Relaxed structures from a DFT study of the Si vacancy on Hf/Si-terminated C49 HfSi2(001)

They can include metastable forms and reference structures, such as a clean host or a free molecule. Learned potentials proposed many of the starting structures, and made any amorphous part.

A slab (Hf30Si59), relaxed in r2SCAN with the first 45 atoms held:
89
Lattice="9.1402 -7.2948 0 9.1402 7.2948 0 0 0 24" pbc="T T F"
Si 5.484 -3.644 6.5
Si 9.14 -3.644 6.5
Si 12.796 -3.644 6.5
Hf 3.656 -1.543 6.5
Hf 7.312 -1.543 6.5
Hf 10.968 -1.543 6.5
Hf 14.624 -1.543 6.5
Si 1.828 0.776 6.5
Si 5.484 0.776 6.5
Si 9.14 0.776 6.5
Si 12.796 0.776 6.5
Si 16.452 0.776 6.5
Si 7.312 3.651 6.5
Si 10.968 3.651 6.5
Hf 9.14 5.752 6.5
Hf 9.14 -5.752 8.321
Si 7.312 -3.651 8.321
Si 10.968 -3.651 8.321
Si 1.828 -0.776 8.321
Si 5.484 -0.776 8.321
Si 9.14 -0.776 8.321
Si 12.796 -0.776 8.321
Si 16.452 -0.776 8.321
Hf 3.656 1.543 8.321
Hf 7.312 1.543 8.321
Hf 10.968 1.543 8.321
Hf 14.624 1.543 8.321
Si 5.484 3.644 8.321
Si 9.14 3.644 8.321
Si 12.796 3.644 8.321
Si 5.484 -3.644 10.141
Si 9.14 -3.644 10.141
Si 12.796 -3.644 10.141
Hf 3.656 -1.543 10.141
Hf 7.312 -1.543 10.141
Hf 10.968 -1.543 10.141
Hf 14.624 -1.543 10.141
Si 1.828 0.776 10.141
Si 5.484 0.776 10.141
Si 9.14 0.776 10.141
Si 12.796 0.776 10.141
Si 16.452 0.776 10.141
Si 7.312 3.651 10.141
Si 10.968 3.651 10.141
Hf 9.14 5.752 10.141
Hf 9.141 -5.767 11.957
Si 7.304 -3.634 11.955
Si 10.964 -3.637 11.953
Si 1.829 -0.78 11.985
Si 5.483 -0.781 11.985
Si 9.131 -0.777 11.968
Si 12.796 -0.758 11.995
Si 16.462 -0.777 11.969
Hf 3.656 1.527 11.961
Hf 7.311 1.528 11.957
Hf 10.985 1.525 11.979
Hf 14.607 1.525 11.98
Si 5.488 3.658 11.953
Si 9.148 3.661 11.955
Si 12.796 3.66 11.966
Si 5.487 -3.631 13.841
Hf 10.935 -1.516 13.824
Hf 14.658 -1.516 13.825
Si 1.828 0.769 13.773
Si 5.484 0.768 13.772
Si 9.138 0.769 13.758
Si 16.455 0.77 13.758
Si 10.966 3.663 13.841
Si 9.141 -3.649 13.851
Si 12.796 -3.622 13.907
Hf 3.656 -1.483 13.877
Hf 7.327 -1.486 13.878
Si 12.796 0.569 13.948
Si 7.311 3.646 13.851
Hf 9.125 5.809 13.878
Hf 9.137 -5.797 15.506
Si 7.314 -3.682 15.518
Si 10.949 -3.689 15.531
Hf 3.656 1.501 15.521
Hf 7.315 1.497 15.505
Hf 10.912 1.572 15.47
Hf 14.681 1.572 15.47
Si 5.503 3.605 15.531
Si 9.138 3.613 15.518
Si 12.796 3.58 15.521
Si 1.82 -0.524 15.741
Si 5.492 -0.524 15.741
Si 9.222 -0.52 15.735
Si 16.37 -0.519 15.735

A slab (Hf30Si59), relaxed in r2SCAN with the first 45 atoms held:
89
Lattice="9.1402 -7.2948 0 9.1402 7.2948 0 0 0 24" pbc="T T F"
Si 5.484 -3.644 6.5
Si 9.14 -3.644 6.5
Si 12.796 -3.644 6.5
Hf 3.656 -1.543 6.5
Hf 7.312 -1.543 6.5
Hf 10.968 -1.543 6.5
Hf 14.624 -1.543 6.5
Si 1.828 0.776 6.5
Si 5.484 0.776 6.5
Si 9.14 0.776 6.5
Si 12.796 0.776 6.5
Si 16.452 0.776 6.5
Si 7.312 3.651 6.5
Si 10.968 3.651 6.5
Hf 9.14 5.752 6.5
Hf 9.14 -5.752 8.321
Si 7.312 -3.651 8.321
Si 10.968 -3.651 8.321
Si 1.828 -0.776 8.321
Si 5.484 -0.776 8.321
Si 9.14 -0.776 8.321
Si 12.796 -0.776 8.321
Si 16.452 -0.776 8.321
Hf 3.656 1.543 8.321
Hf 7.312 1.543 8.321
Hf 10.968 1.543 8.321
Hf 14.624 1.543 8.321
Si 5.484 3.644 8.321
Si 9.14 3.644 8.321
Si 12.796 3.644 8.321
Si 5.484 -3.644 10.141
Si 9.14 -3.644 10.141
Si 12.796 -3.644 10.141
Hf 3.656 -1.543 10.141
Hf 7.312 -1.543 10.141
Hf 10.968 -1.543 10.141
Hf 14.624 -1.543 10.141
Si 1.828 0.776 10.141
Si 5.484 0.776 10.141
Si 9.14 0.776 10.141
Si 12.796 0.776 10.141
Si 16.452 0.776 10.141
Si 7.312 3.651 10.141
Si 10.968 3.651 10.141
Hf 9.14 5.752 10.141
Hf 9.142 -5.76 11.967
Si 7.343 -3.634 11.997
Si 10.968 -3.633 11.988
Si 5.488 -0.795 11.973
Si 9.145 -0.788 11.978
Si 12.792 -0.788 11.978
Si 16.448 -0.796 11.973
Si 1.828 -0.746 11.998
Hf 3.654 1.534 11.967
Hf 7.323 1.539 11.954
Hf 10.968 1.538 11.954
Hf 14.613 1.539 11.954
Si 5.454 3.661 11.997
Si 9.14 3.668 11.963
Si 12.796 3.668 11.964
Si 5.465 -3.636 13.846
Hf 10.968 -1.489 13.839
Si 5.52 0.748 13.755
Si 16.416 0.748 13.754
Si 1.828 0.831 13.804
Si 9.152 0.764 13.763
Si 12.784 0.763 13.763
Si 7.33 3.658 13.846
Si 9.153 -3.654 13.869
Si 12.784 -3.654 13.868
Hf 3.65 -1.47 13.871
Hf 7.315 -1.49 13.876
Hf 14.621 -1.49 13.876
Si 10.968 3.667 13.861
Hf 9.146 5.825 13.871
Hf 9.02 -5.82 15.496
Si 7.305 -3.703 15.507
Hf 3.776 1.475 15.495
Hf 7.336 1.521 15.502
Hf 10.968 1.524 15.511
Hf 14.6 1.522 15.502
Si 5.491 3.592 15.507
Si 9.144 3.618 15.53
Si 12.792 3.618 15.531
Si 5.51 -0.536 15.736
Si 9.147 -0.505 15.739
Si 12.79 -0.505 15.74
Si 16.426 -0.536 15.736
Si 1.828 -0.432 15.775

A slab (Hf30Si59), relaxed in r2SCAN with the first 45 atoms held:
89
Lattice="9.1402 -7.2948 0 9.1402 7.2948 0 0 0 24" pbc="T T F"
Si 5.484 -3.644 6.5
Si 9.14 -3.644 6.5
Si 12.796 -3.644 6.5
Hf 3.656 -1.543 6.5
Hf 7.312 -1.543 6.5
Hf 10.968 -1.543 6.5
Hf 14.624 -1.543 6.5
Si 1.828 0.776 6.5
Si 5.484 0.776 6.5
Si 9.14 0.776 6.5
Si 12.796 0.776 6.5
Si 16.452 0.776 6.5
Si 7.312 3.651 6.5
Si 10.968 3.651 6.5
Hf 9.14 5.752 6.5
Hf 9.14 -5.752 8.321
Si 7.312 -3.651 8.321
Si 10.968 -3.651 8.321
Si 1.828 -0.776 8.321
Si 5.484 -0.776 8.321
Si 9.14 -0.776 8.321
Si 12.796 -0.776 8.321
Si 16.452 -0.776 8.321
Hf 3.656 1.543 8.321
Hf 7.312 1.543 8.321
Hf 10.968 1.543 8.321
Hf 14.624 1.543 8.321
Si 5.484 3.644 8.321
Si 9.14 3.644 8.321
Si 12.796 3.644 8.321
Si 5.484 -3.644 10.141
Si 9.14 -3.644 10.141
Si 12.796 -3.644 10.141
Hf 3.656 -1.543 10.141
Hf 7.312 -1.543 10.141
Hf 10.968 -1.543 10.141
Hf 14.624 -1.543 10.141
Si 1.828 0.776 10.141
Si 5.484 0.776 10.141
Si 9.14 0.776 10.141
Si 12.796 0.776 10.141
Si 16.452 0.776 10.141
Si 7.312 3.651 10.141
Si 10.968 3.651 10.141
Hf 9.14 5.752 10.141
Hf 9.131 -5.761 11.959
Si 7.329 -3.627 12.004
Si 10.938 -3.628 11.979
Si 1.832 -0.764 11.992
Si 5.481 -0.764 11.992
Si 9.134 -0.806 11.968
Si 12.796 -0.811 11.977
Si 16.458 -0.806 11.968
Hf 3.656 1.54 11.976
Hf 7.321 1.533 11.959
Hf 10.981 1.529 11.955
Hf 14.611 1.529 11.956
Si 5.514 3.666 11.979
Si 9.123 3.667 12.004
Si 12.796 3.671 11.976
Si 12.796 -3.622 13.6
Si 9.183 0.737 13.747
Si 16.409 0.737 13.747
Hf 10.948 -1.516 13.844
Hf 14.644 -1.516 13.844
Si 12.796 0.69 13.785
Si 1.799 0.802 13.782
Si 5.513 0.802 13.782
Si 9.116 -3.652 13.86
Si 5.463 -3.637 13.859
Hf 7.295 -1.472 13.896
Hf 3.656 -1.45 13.891
Si 7.336 3.643 13.86
Si 10.989 3.658 13.859
Hf 9.157 5.823 13.896
Hf 3.656 1.622 15.445
Hf 8.995 -5.816 15.491
Si 7.299 -3.692 15.522
Hf 7.457 1.48 15.491
Hf 10.994 1.516 15.49
Hf 14.598 1.516 15.489
Si 9.153 3.603 15.522
Si 12.796 3.614 15.535
Si 9.177 -0.533 15.738
Si 16.415 -0.533 15.738
Si 12.796 -2.962 15.813
Si 12.796 -0.576 15.821
Si 1.841 -0.38 15.791
Si 5.471 -0.38 15.791
